Relaxed structures from a DFT study of the B20 CoSi(001) / 7.8 F atoms per nm² / B20 CoSi(001) junction

They can include metastable forms and reference structures, such as a clean host or a free molecule. Learned potentials proposed many of the starting structures, and made any amorphous part.

The stack (Co84F6Si84), relaxed in r2SCAN under constraints:
174
Lattice="8.7648 0 0 0 8.7648 0 0 0 37" pbc="T T F"
Si 0.047 0.868 6.547
Si 4.429 0.868 6.547
Co 0.915 3.106 6.5
Co 5.297 3.106 6.5
Si 0.047 5.25 6.547
Si 4.429 5.25 6.547
Co 0.915 7.488 6.5
Co 5.297 7.488 6.5
Co 2.191 0.915 7.415
Co 6.574 0.915 7.415
Si 3.059 3.059 7.368
Si 7.441 3.059 7.368
Co 2.191 5.297 7.415
Co 6.574 5.297 7.415
Si 3.059 7.441 7.368
Si 7.441 7.441 7.368
Co 0 0 8.691
Co 4.382 0 8.691
Si 0.868 2.238 8.738
Si 5.25 2.238 8.738
Co 0 4.382 8.691
Co 4.382 4.382 8.691
Si 0.868 6.621 8.738
Si 5.25 6.621 8.738
Si 2.238 0.047 9.559
Si 6.621 0.047 9.559
Co 3.106 2.191 9.606
Co 7.488 2.191 9.606
Si 2.238 4.429 9.559
Si 6.621 4.429 9.559
Co 3.106 6.574 9.606
Co 7.488 6.574 9.606
Si 0.044 0.867 10.928
Si 4.436 0.871 10.932
Co 0.913 3.1 10.891
Co 5.299 3.102 10.894
Si 0.045 5.238 10.937
Si 4.429 5.24 10.942
Co 0.909 7.48 10.882
Co 5.295 7.483 10.883
Si 3.057 7.439 11.736
Si 7.429 7.438 11.744
Co 2.184 0.923 11.774
Co 6.575 0.923 11.798
Si 3.055 3.058 11.761
Si 7.438 3.051 11.764
Co 2.191 5.281 11.797
Co 6.574 5.284 11.801
Co 4.371 0.012 13.055
Co 4.374 4.37 13.093
Co 8.744 4.363 13.085
Si 0.843 6.594 13.098
Si 5.257 6.625 13.114
Co 8.726 8.762 13.054
Si 0.867 2.233 13.157
Si 5.253 2.227 13.164
Si 2.223 0.043 13.867
Co 3.107 6.573 13.936
Si 6.619 0.08 13.978
Co 3.113 2.199 13.993
Co 7.498 2.188 14.046
Si 2.258 4.435 14.006
Si 6.642 4.432 13.991
Co 7.481 6.568 13.968
Co 0.867 7.497 15.147
Co 5.288 7.532 15.208
Co 0.907 3.14 15.261
Co 5.356 3.116 15.266
Si 4.472 5.337 15.346
Si 0.013 0.863 15.424
Si 4.466 0.916 15.499
Si 0.033 5.263 15.46
Co 2.179 0.938 15.975
Si 3.053 7.586 15.991
Co 2.238 5.449 16.136
Si 7.435 7.506 16.121
Co 6.615 5.378 16.179
Co 6.643 0.914 16.295
Si 3.014 3.029 16.26
Si 7.457 3.118 16.354
Co 4.432 4.364 17.314
Si 1.444 0.53 17.892
F 1.508 5.463 18.095
Si 6.571 4.524 18.275
F 0.429 8.107 18.26
Si 6.085 0.35 18.506
F 5.245 7.666 18.455
F 4.684 1.305 18.627
F 0.719 1.793 18.622
Co 7.286 2.4 18.657
Si 2.891 4.779 18.717
F 2.582 0.107 18.977
Co 4.969 3.196 19.46
Co 4.809 5.622 19.528
Co 7.049 4.46 20.552
Co 7.016 0.121 20.713
Si 7.859 6.713 20.73
Si 7.894 2.278 20.84
Co 2.73 4.394 20.821
Si 3.443 6.72 20.875
Co 2.666 0.075 20.965
Si 3.505 2.23 20.956
Si 0.487 4.535 21.359
Si 4.891 0.14 21.536
Si 0.462 0.16 21.49
Si 4.94 4.489 21.53
Co 1.335 2.32 21.745
Co 1.312 6.659 21.718
Co 5.778 6.67 21.699
Co 5.726 2.287 21.765
Co 7.949 3.271 22.931
Si 7.092 5.363 22.939
Co 7.919 7.629 22.925
Si 2.663 0.991 23.046
Si 7.071 0.989 22.983
Co 3.566 3.248 23.013
Si 2.679 5.365 22.998
Co 3.54 7.601 22.997
Si 1.297 3.215 23.821
Si 5.706 3.197 23.834
Si 1.292 7.577 23.815
Si 5.693 7.577 23.808
Co 0.418 1.046 23.88
Co 4.809 1.043 23.894
Co 0.416 5.441 23.866
Co 4.826 5.432 23.866
Co 7.019 0.133 25.149
Co 7.028 4.522 25.143
Co 2.627 0.128 25.171
Si 3.5 2.371 25.213
Si 7.885 2.379 25.191
Co 2.637 4.522 25.165
Si 3.501 6.747 25.202
Si 7.879 6.758 25.19
Si 0.488 0.183 26.018
Si 4.88 0.18 26.02
Si 0.491 4.569 26.012
Si 4.881 4.568 26.01
Co 1.353 2.331 26.061
Co 5.748 2.331 26.064
Co 1.353 6.709 26.061
Co 5.745 6.711 26.059
Co 3.552 3.238 27.344
Co 7.934 3.238 27.344
Co 3.552 7.621 27.344
Co 7.934 7.621 27.344
Si 2.684 1 27.391
Si 7.067 1 27.391
Si 2.684 5.382 27.391
Si 7.067 5.382 27.391
Si 1.313 3.191 28.211
Si 5.696 3.191 28.211
Si 1.313 7.573 28.211
Si 5.696 7.573 28.211
Co 0.446 1.047 28.258
Co 4.828 1.047 28.258
Co 0.446 5.429 28.258
Co 4.828 5.429 28.258
Co 2.637 0.132 29.535
Co 7.019 0.132 29.535
Co 2.637 4.515 29.535
Co 7.019 4.515 29.535
Si 3.505 2.371 29.582
Si 7.887 2.371 29.582
Si 3.505 6.753 29.582
Si 7.887 6.753 29.582
Si 0.493 0.179 30.402
Si 4.875 0.179 30.402
Co 1.361 2.323 30.449
Co 5.743 2.323 30.449
Si 0.493 4.562 30.402
Si 4.875 4.562 30.402
Co 1.361 6.706 30.449
Co 5.743 6.706 30.449

The stack (Co84F6Si84), relaxed in r2SCAN under constraints:
174
Lattice="8.7648 0 0 0 8.7648 0 0 0 37" pbc="T T F"
Si 0.047 0.868 6.547
Si 4.429 0.868 6.547
Co 0.915 3.106 6.5
Co 5.297 3.106 6.5
Si 0.047 5.25 6.547
Si 4.429 5.25 6.547
Co 0.915 7.488 6.5
Co 5.297 7.488 6.5
Co 2.191 0.915 7.415
Co 6.574 0.915 7.415
Si 3.059 3.059 7.368
Si 7.441 3.059 7.368
Co 2.191 5.297 7.415
Co 6.574 5.297 7.415
Si 3.059 7.441 7.368
Si 7.441 7.441 7.368
Co 0 0 8.691
Co 4.382 0 8.691
Si 0.868 2.238 8.738
Si 5.25 2.238 8.738
Co 0 4.382 8.691
Co 4.382 4.382 8.691
Si 0.868 6.621 8.738
Si 5.25 6.621 8.738
Si 2.238 0.047 9.559
Si 6.621 0.047 9.559
Co 3.106 2.191 9.606
Co 7.488 2.191 9.606
Si 2.238 4.429 9.559
Si 6.621 4.429 9.559
Co 3.106 6.574 9.606
Co 7.488 6.574 9.606
Si 0.046 0.867 10.928
Si 4.432 0.862 10.934
Co 0.909 3.104 10.889
Co 5.298 3.1 10.893
Si 0.041 5.244 10.932
Si 4.435 5.247 10.937
Co 0.912 7.482 10.888
Co 5.294 7.481 10.894
Si 3.056 3.058 11.744
Co 2.193 0.912 11.778
Co 6.572 0.91 11.8
Si 7.437 3.057 11.761
Co 2.193 5.296 11.784
Co 6.574 5.292 11.803
Si 3.062 7.436 11.754
Si 7.433 7.44 11.751
Co 8.748 0.011 13.059
Si 0.857 2.234 13.125
Si 5.257 2.239 13.128
Co 4.359 4.378 13.074
Co 8.749 4.389 13.084
Si 0.856 6.613 13.096
Co 4.389 8.754 13.081
Si 5.246 6.6 13.154
Si 2.25 0.064 13.911
Si 2.226 4.451 13.934
Si 6.629 0.045 13.971
Co 3.089 2.207 13.972
Co 7.497 2.209 14.002
Si 6.619 4.453 13.998
Co 3.12 6.524 14.009
Co 7.463 6.602 13.979
Co 0.946 7.51 15.136
Co 5.267 3.122 15.222
Si 4.447 0.861 15.308
Co 0.934 3.175 15.276
Si 0.009 5.346 15.314
Co 5.302 7.474 15.322
Si 0.052 0.858 15.377
Si 4.408 5.234 15.516
Co 2.284 0.947 16.081
Co 6.595 0.862 16.126
Si 3.093 3.173 16.134
Si 3.04 7.522 16.114
Si 7.415 3.128 16.189
Si 7.602 7.524 16.228
Co 6.604 5.331 16.265
Co 2.092 5.36 16.283
Co 4.592 1.675 17.391
Si 0.615 4.085 17.422
Co 4.281 6.324 17.595
Si 5.265 8.376 17.623
F 1.674 0.529 17.826
F 3.495 3.241 17.797
F 8.291 7.436 17.754
F 1.308 2.821 18.255
F 5.908 2.776 18.315
F 8.115 0.999 18.462
Co 7.491 4.065 18.538
Si 6.284 5.874 18.451
Si 2.232 6.102 18.51
Co 3.101 8.406 18.63
Si 4.268 5.233 19.82
Co 5.271 7.482 19.762
Si 4.37 0.969 19.935
Si 8.744 5.31 19.915
Co 0.887 7.422 19.902
Si 8.7 0.976 19.981
Co 0.805 3.118 20.09
Co 5.205 3.13 20.084
Si 3.006 3.029 20.747
Si 3.041 7.453 20.705
Si 7.403 7.457 20.682
Co 2.138 0.887 20.845
Si 7.396 3.017 20.76
Co 2.149 5.303 20.791
Co 6.5 5.328 20.764
Co 6.502 0.887 20.927
Co 4.34 4.39 22.087
Co 8.74 4.387 22.091
Si 0.824 6.618 22.116
Si 5.2 6.603 22.103
Co 4.339 8.71 22.1
Co 8.709 8.737 22.111
Si 0.834 2.207 22.182
Si 5.19 2.215 22.178
Si 6.573 4.403 22.938
Si 2.193 0.019 22.952
Si 6.582 0 22.979
Co 3.068 2.174 23.033
Co 7.456 2.173 23.036
Si 2.196 4.403 22.959
Co 3.066 6.543 22.994
Co 7.451 6.531 22.985
Si 0.003 0.837 24.343
Si 4.388 0.835 24.338
Co 0.873 3.085 24.308
Co 5.258 3.085 24.304
Si 0.007 5.228 24.334
Si 4.389 5.225 24.331
Co 5.249 7.449 24.287
Co 0.871 7.457 24.29
Si 3.015 7.412 25.15
Si 7.4 7.407 25.146
Co 2.15 0.882 25.196
Co 6.532 0.879 25.2
Si 3.015 3.033 25.163
Si 7.395 3.035 25.163
Co 2.151 5.271 25.197
Co 6.531 5.271 25.194
Si 0.825 2.214 26.529
Si 5.207 2.214 26.529
Co 4.34 4.358 26.482
Co 8.722 4.358 26.482
Si 0.825 6.596 26.529
Si 5.207 6.596 26.529
Co 4.34 8.74 26.482
Co 8.722 8.74 26.482
Si 2.196 0.022 27.35
Si 6.578 0.022 27.35
Si 2.196 4.405 27.35
Si 6.578 4.405 27.35
Co 3.063 2.166 27.397
Co 7.446 2.166 27.397
Co 3.063 6.549 27.397
Co 7.446 6.549 27.397
Si 0.004 0.843 28.721
Si 4.387 0.843 28.721
Co 0.872 3.081 28.673
Co 5.254 3.081 28.673
Si 0.004 5.225 28.721
Si 4.387 5.225 28.721
Co 0.872 7.463 28.673
Co 5.254 7.463 28.673
Si 3.016 3.034 29.541
Si 7.398 3.034 29.541
Si 3.016 7.416 29.541
Si 7.398 7.416 29.541
Co 2.148 0.89 29.588
Co 6.531 0.89 29.588
Co 2.148 5.272 29.588
Co 6.531 5.272 29.588

The stack (Co80F6Si80), relaxed in r2SCAN under constraints:
166
Lattice="8.7648 0 0 0 8.7648 0 0 0 37" pbc="T T F"
Si 0.047 0.868 6.547
Si 4.429 0.868 6.547
Co 0.915 3.106 6.5
Co 5.297 3.106 6.5
Si 0.047 5.25 6.547
Si 4.429 5.25 6.547
Co 0.915 7.488 6.5
Co 5.297 7.488 6.5
Co 2.191 0.915 7.415
Co 6.574 0.915 7.415
Si 3.059 3.059 7.368
Si 7.441 3.059 7.368
Co 2.191 5.297 7.415
Co 6.574 5.297 7.415
Si 3.059 7.441 7.368
Si 7.441 7.441 7.368
Co 0 0 8.691
Co 4.382 0 8.691
Si 0.868 2.238 8.738
Si 5.25 2.238 8.738
Co 0 4.382 8.691
Co 4.382 4.382 8.691
Si 0.868 6.621 8.738
Si 5.25 6.621 8.738
Si 2.238 0.047 9.559
Si 6.621 0.047 9.559
Co 3.106 2.191 9.606
Co 7.488 2.191 9.606
Si 2.238 4.429 9.559
Si 6.621 4.429 9.559
Co 3.106 6.574 9.606
Co 7.488 6.574 9.606
Si 0.054 0.864 10.942
Si 4.425 0.865 10.935
Co 0.918 3.098 10.887
Co 5.293 3.101 10.887
Si 0.051 5.249 10.937
Si 4.427 5.247 10.929
Co 0.918 7.484 10.887
Co 5.297 7.483 10.882
Si 7.438 3.061 11.745
Si 7.443 7.441 11.75
Co 2.189 0.905 11.825
Co 6.572 0.916 11.782
Si 3.047 3.044 11.76
Co 2.188 5.297 11.797
Co 6.57 5.303 11.784
Si 3.052 7.435 11.757
Si 0.878 2.234 13.15
Si 5.239 2.235 13.128
Co 4.329 4.382 13.058
Co 8.746 4.379 13.063
Si 5.239 6.616 13.12
Co 4.349 8.761 13.07
Co 8.756 8.751 13.084
Si 0.885 6.619 13.164
Si 6.618 0.084 13.925
Si 6.611 4.472 13.932
Si 2.272 0.018 14.04
Co 3.109 2.222 14.013
Co 7.498 2.235 13.966
Si 2.223 4.487 13.985
Co 3.11 6.572 13.964
Co 7.526 6.589 13.971
Co 0.921 3.16 15.217
Co 5.257 3.169 15.168
Co 5.316 7.531 15.154
Co 0.874 7.489 15.291
Si 4.363 0.831 15.407
Si 0.011 0.868 15.382
Si 0.057 5.271 15.505
Si 4.372 5.32 15.456
Co 6.56 1.045 15.978
Co 6.576 5.415 15.984
Co 2.164 0.941 16.106
Si 7.41 3.228 16.131
Si 7.405 7.602 16.14
Si 3.075 3.227 16.181
Co 2.241 5.423 16.282
Si 2.444 7.549 17.079
F 3.566 2.838 17.756
F 7.755 3.168 17.778
F 7.724 7.593 17.791
F 6.041 1.034 17.941
F 1.395 1.379 17.945
F 6.072 5.383 17.942
Si 2.628 5.533 18.625
Co 2.811 7.674 19.432
Si 1.928 1.063 19.522
Si 6.384 1.099 19.586
Co 2.851 3.358 19.595
Si 6.387 5.5 19.591
Co 7.225 3.291 19.74
Co 7.234 7.694 19.741
Si 0.686 7.505 20.231
Si 4.987 7.586 20.212
Si 0.651 3.198 20.335
Si 5.006 3.154 20.325
Co 4.154 5.459 20.441
Co 4.096 1.034 20.497
Co 8.54 1.04 20.566
Co 8.481 5.433 20.564
Co 1.918 0.089 21.733
Co 6.29 0.118 21.748
Si 2.79 2.366 21.74
Si 2.758 6.71 21.655
Si 7.185 2.359 21.797
Co 1.932 4.486 21.761
Co 6.273 4.496 21.755
Si 7.178 6.748 21.79
Si 4.153 0.118 22.566
Si 8.557 0.122 22.602
Si 4.144 4.534 22.56
Si 8.557 4.518 22.601
Co 0.692 6.656 22.646
Co 5.05 6.659 22.638
Co 0.695 2.278 22.669
Co 5.039 2.268 22.651
Co 2.844 3.193 23.922
Co 7.223 3.2 23.939
Co 2.838 7.568 23.901
Co 7.22 7.578 23.938
Si 1.982 0.941 23.968
Si 6.355 0.956 23.975
Si 1.98 5.335 23.966
Si 6.349 5.34 23.973
Co 4.112 0.996 24.834
Co 8.499 0.997 24.837
Si 0.601 3.147 24.795
Si 4.978 3.146 24.784
Co 4.113 5.384 24.836
Co 8.497 5.384 24.839
Si 0.605 7.526 24.787
Si 4.974 7.528 24.779
Co 1.923 0.09 26.117
Co 6.305 0.09 26.117
Co 1.923 4.472 26.117
Co 6.305 4.472 26.117
Si 2.79 2.328 26.164
Si 7.172 2.328 26.164
Si 2.79 6.71 26.164
Si 7.172 6.71 26.164
Si 4.161 0.137 26.984
Si 8.543 0.137 26.984
Co 0.646 2.281 27.031
Co 5.028 2.281 27.031
Si 4.161 4.519 26.984
Si 8.543 4.519 26.984
Co 0.646 6.663 27.031
Co 5.028 6.663 27.031
Co 2.837 3.195 28.308
Co 7.22 3.195 28.308
Co 2.837 7.578 28.308
Co 7.22 7.578 28.308
Si 1.97 0.957 28.355
Si 6.352 0.957 28.355
Si 1.97 5.339 28.355
Si 6.352 5.339 28.355
Co 4.114 1.004 29.222
Co 8.496 1.004 29.222
Si 0.599 3.148 29.175
Si 4.981 3.148 29.175
Co 4.114 5.387 29.222
Co 8.496 5.387 29.222
Si 0.599 7.531 29.175
Si 4.981 7.531 29.175

The stack (Co81F6Si81), relaxed in r2SCAN under constraints:
168
Lattice="8.7648 0 0 0 8.7648 0 0 0 37" pbc="T T F"
Si 0.047 0.868 6.547
Si 4.429 0.868 6.547
Co 0.915 3.106 6.5
Co 5.297 3.106 6.5
Si 0.047 5.25 6.547
Si 4.429 5.25 6.547
Co 0.915 7.488 6.5
Co 5.297 7.488 6.5
Co 2.191 0.915 7.415
Co 6.574 0.915 7.415
Si 3.059 3.059 7.368
Si 7.441 3.059 7.368
Co 2.191 5.297 7.415
Co 6.574 5.297 7.415
Si 3.059 7.441 7.368
Si 7.441 7.441 7.368
Co 0 0 8.691
Co 4.382 0 8.691
Si 0.868 2.238 8.738
Si 5.25 2.238 8.738
Co 0 4.382 8.691
Co 4.382 4.382 8.691
Si 0.868 6.621 8.738
Si 5.25 6.621 8.738
Si 2.238 0.047 9.559
Si 6.621 0.047 9.559
Co 3.106 2.191 9.606
Co 7.488 2.191 9.606
Si 2.238 4.429 9.559
Si 6.621 4.429 9.559
Co 3.106 6.574 9.606
Co 7.488 6.574 9.606
Si 0.047 0.859 10.945
Si 4.425 0.859 10.936
Co 0.91 3.098 10.883
Co 5.299 3.1 10.883
Si 0.046 5.249 10.933
Si 4.434 5.254 10.925
Co 0.91 7.483 10.893
Co 5.301 7.486 10.891
Si 3.05 3.051 11.736
Si 7.438 3.057 11.746
Co 2.188 0.893 11.802
Co 6.577 0.904 11.796
Co 2.179 5.301 11.782
Co 6.574 5.315 11.798
Si 3.048 7.436 11.76
Si 7.448 7.439 11.769
Co 4.36 4.387 13.038
Si 0.866 2.214 13.12
Si 5.248 2.231 13.104
Co 8.746 4.375 13.066
Si 5.237 6.625 13.149
Co 4.358 8.757 13.08
Co 8.752 8.758 13.1
Si 0.872 6.626 13.173
Co 3.093 2.218 13.942
Si 2.233 4.455 13.916
Si 6.633 4.473 13.945
Si 2.267 0.037 14.034
Si 6.62 0.073 13.957
Co 7.515 2.2 13.974
Co 3.096 6.58 13.975
Co 7.498 6.587 14.032
Co 5.322 3.157 15.141
Co 0.918 3.125 15.186
Si 4.392 0.925 15.325
Si 4.421 5.246 15.339
Co 0.933 7.513 15.315
Co 5.326 7.509 15.252
Si 0.032 5.228 15.406
Si 0.052 0.937 15.54
Co 6.567 1.002 16.018
Co 2.206 5.346 16.037
Co 2.194 0.97 16.109
Si 3.108 3.176 16.091
Si 7.449 3.162 16.143
Co 6.666 5.394 16.219
Si 7.455 7.642 16.157
Si 2.537 7.511 16.992
F 4.259 7.535 17.031
F 3.477 3.047 17.717
F 7.686 3.029 17.8
Co 0.405 8.341 17.761
F 5.73 1.013 17.868
F 1.584 4.792 17.861
F 5.478 5.053 17.895
Si 8.003 6.307 18.059
Si 1.664 0.972 19.36
Si 1.759 5.394 19.449
Co 2.49 7.571 19.376
Si 6.047 1.007 19.51
Si 5.964 5.388 19.487
Co 2.561 3.114 19.609
Co 6.93 7.554 19.562
Co 6.934 3.175 19.674
Si 0.37 7.529 20.089
Si 4.683 7.475 20.146
Co 8.244 5.376 20.244
Si 0.357 3.034 20.263
Si 4.717 3.034 20.301
Co 3.841 0.893 20.426
Co 8.22 0.92 20.355
Co 3.82 5.345 20.453
Co 1.62 0.008 21.623
Co 1.621 4.429 21.605
Co 6.03 4.45 21.636
Co 5.993 0.02 21.677
Si 2.493 2.237 21.672
Si 6.888 2.24 21.702
Si 2.509 6.684 21.655
Si 6.902 6.657 21.659
Si 3.868 0.04 22.503
Si 8.254 0.042 22.466
Co 0.364 2.191 22.544
Si 3.873 4.432 22.504
Si 8.25 4.446 22.452
Co 0.376 6.573 22.524
Co 4.748 2.197 22.565
Co 4.769 6.579 22.557
Co 2.547 3.109 23.828
Co 6.94 3.119 23.828
Co 2.541 7.494 23.832
Co 6.939 7.494 23.824
Si 1.682 0.872 23.867
Si 6.066 0.872 23.879
Si 1.683 5.255 23.858
Si 6.072 5.259 23.874
Co 3.823 0.915 24.739
Co 8.211 0.916 24.731
Si 0.311 3.066 24.684
Si 4.691 3.064 24.694
Co 3.822 5.3 24.734
Co 8.213 5.303 24.73
Si 0.312 7.443 24.68
Si 4.692 7.445 24.689
Co 1.635 0.008 26.016
Co 6.017 0.008 26.016
Co 1.635 4.39 26.016
Co 6.017 4.39 26.016
Si 2.502 2.246 26.063
Si 6.885 2.246 26.063
Si 2.502 6.629 26.063
Si 6.885 6.629 26.063
Si 3.873 0.055 26.883
Si 8.255 0.055 26.883
Co 0.358 2.199 26.93
Co 4.741 2.199 26.93
Si 3.873 4.438 26.883
Si 8.255 4.438 26.883
Co 0.358 6.582 26.93
Co 4.741 6.582 26.93
Co 2.549 3.114 28.207
Co 6.932 3.114 28.207
Co 2.549 7.496 28.207
Co 6.932 7.496 28.207
Si 1.682 0.876 28.254
Si 6.064 0.876 28.254
Si 1.682 5.258 28.254
Si 6.064 5.258 28.254
Co 3.826 0.923 29.121
Co 8.208 0.923 29.121
Si 0.311 3.067 29.074
Si 4.693 3.067 29.074
Co 3.826 5.305 29.121
Co 8.208 5.305 29.121
Si 0.311 7.449 29.074
Si 4.693 7.449 29.074

The stack (Co80F6Si80), relaxed in r2SCAN under constraints:
166
Lattice="8.7648 0 0 0 8.7648 0 0 0 37" pbc="T T F"
Si 0.047 0.868 6.547
Si 4.429 0.868 6.547
Co 0.915 3.106 6.5
Co 5.297 3.106 6.5
Si 0.047 5.25 6.547
Si 4.429 5.25 6.547
Co 0.915 7.488 6.5
Co 5.297 7.488 6.5
Co 2.191 0.915 7.415
Co 6.574 0.915 7.415
Si 3.059 3.059 7.368
Si 7.441 3.059 7.368
Co 2.191 5.297 7.415
Co 6.574 5.297 7.415
Si 3.059 7.441 7.368
Si 7.441 7.441 7.368
Co 0 0 8.691
Co 4.382 0 8.691
Si 0.868 2.238 8.738
Si 5.25 2.238 8.738
Co 0 4.382 8.691
Co 4.382 4.382 8.691
Si 0.868 6.621 8.738
Si 5.25 6.621 8.738
Si 2.238 0.047 9.559
Si 6.621 0.047 9.559
Co 3.106 2.191 9.606
Co 7.488 2.191 9.606
Si 2.238 4.429 9.559
Si 6.621 4.429 9.559
Co 3.106 6.574 9.606
Co 7.488 6.574 9.606
Si 0.046 0.867 10.924
Si 4.43 0.867 10.934
Co 0.917 3.108 10.887
Co 5.296 3.106 10.888
Si 0.044 5.247 10.94
Si 4.432 5.244 10.949
Co 0.917 7.482 10.886
Co 5.294 7.478 10.883
Si 3.061 7.44 11.745
Si 7.43 7.426 11.749
Co 2.18 0.929 11.786
Co 6.566 0.906 11.781
Si 3.06 3.063 11.756
Si 7.434 3.057 11.755
Co 2.191 5.299 11.795
Co 6.573 5.283 11.815
Co 8.746 8.751 13.047
Co 4.37 0 13.059
Si 0.864 2.247 13.145
Co 4.367 4.365 13.097
Co 8.741 4.384 13.086
Si 0.861 6.613 13.143
Si 5.26 6.601 13.143
Si 5.27 2.239 13.157
Si 2.223 0.048 13.892
Si 6.615 0.049 13.942
Co 7.485 2.188 13.93
Co 3.127 2.232 14.003
Si 2.226 4.49 13.957
Co 3.128 6.605 13.975
Co 7.49 6.596 13.975
Si 6.682 4.425 14.05
Co 0.949 3.145 15.232
Co 0.874 7.506 15.249
Co 5.295 7.503 15.21
Si 8.727 0.852 15.313
Co 5.314 3.14 15.273
Si 4.44 0.864 15.418
Si 0.022 5.335 15.45
Si 4.451 5.277 15.446
Co 2.171 0.995 15.884
Co 6.601 0.953 16.13
Si 3.073 3.264 16.125
Co 2.179 5.397 16.052
Si 3.04 7.624 16.085
Co 6.662 5.377 16.186
Si 7.45 7.583 16.291
Si 6.849 3.089 17.027
F 8.575 3.081 16.98
F 1.368 0.964 17.715
F 3.26 2.854 17.738
Co 8.723 6.202 17.747
F 3.298 7.531 17.725
Si 6.594 1.044 18.417
Si 6.722 5.127 18.457
F 5.291 5.952 18.515
F 5.024 0.502 18.569
Si 1.493 5.187 19.219
Si 1.435 0.901 19.389
Co 6.707 3.095 19.403
Co 2.205 7.431 19.433
Co 2.344 3.094 19.537
Si 8.617 7.508 19.641
Si 0.101 2.964 20.063
Co 7.966 0.848 20.232
Si 4.537 3.021 20.164
Co 8.037 5.288 20.217
Co 3.538 0.844 20.368
Co 3.527 5.243 20.396
Si 4.266 7.387 20.402
Si 6.566 2.088 21.504
Co 1.344 4.271 21.531
Si 2.081 6.507 21.507
Si 6.618 6.511 21.475
Co 1.295 8.642 21.517
Si 2.23 2.138 21.599
Co 5.769 4.318 21.572
Co 5.738 8.595 21.591
Si 7.967 4.291 22.323
Si 7.954 8.656 22.324
Co 0.093 2.042 22.437
Si 3.617 4.301 22.406
Si 3.581 8.712 22.444
Co 4.504 2.063 22.478
Co 0.073 6.415 22.483
Co 4.493 6.438 22.501
Co 2.269 2.983 23.723
Co 6.67 2.969 23.708
Co 2.255 7.359 23.711
Co 6.655 7.355 23.723
Si 1.383 0.729 23.767
Si 5.8 0.733 23.777
Si 1.396 5.117 23.774
Si 5.814 5.11 23.771
Co 3.533 0.788 24.645
Co 7.927 0.78 24.638
Si 0.026 2.926 24.578
Si 4.418 2.932 24.595
Co 3.537 5.164 24.642
Si 0.02 7.309 24.589
Si 4.401 7.313 24.601
Co 7.925 5.159 24.65
Co 1.351 4.254 25.919
Co 5.734 4.254 25.919
Co 1.351 8.637 25.919
Co 5.734 8.637 25.919
Si 2.219 2.11 25.966
Si 6.601 2.11 25.966
Si 2.219 6.492 25.966
Si 6.601 6.492 25.966
Co 0.075 2.063 26.833
Co 4.457 2.063 26.833
Si 3.59 4.301 26.786
Si 7.972 4.301 26.786
Co 0.075 6.445 26.833
Co 4.457 6.445 26.833
Si 3.59 8.684 26.786
Si 7.972 8.684 26.786
Co 2.266 2.978 28.11
Co 6.648 2.978 28.11
Co 2.266 7.36 28.11
Co 6.648 7.36 28.11
Si 1.398 0.739 28.157
Si 5.781 0.739 28.157
Si 1.398 5.122 28.157
Si 5.781 5.122 28.157
Co 3.543 0.786 29.025
Co 7.925 0.786 29.025
Si 0.028 2.931 28.977
Si 4.41 2.931 28.977
Co 3.543 5.169 29.025
Co 7.925 5.169 29.025
Si 0.028 7.313 28.977
Si 4.41 7.313 28.977
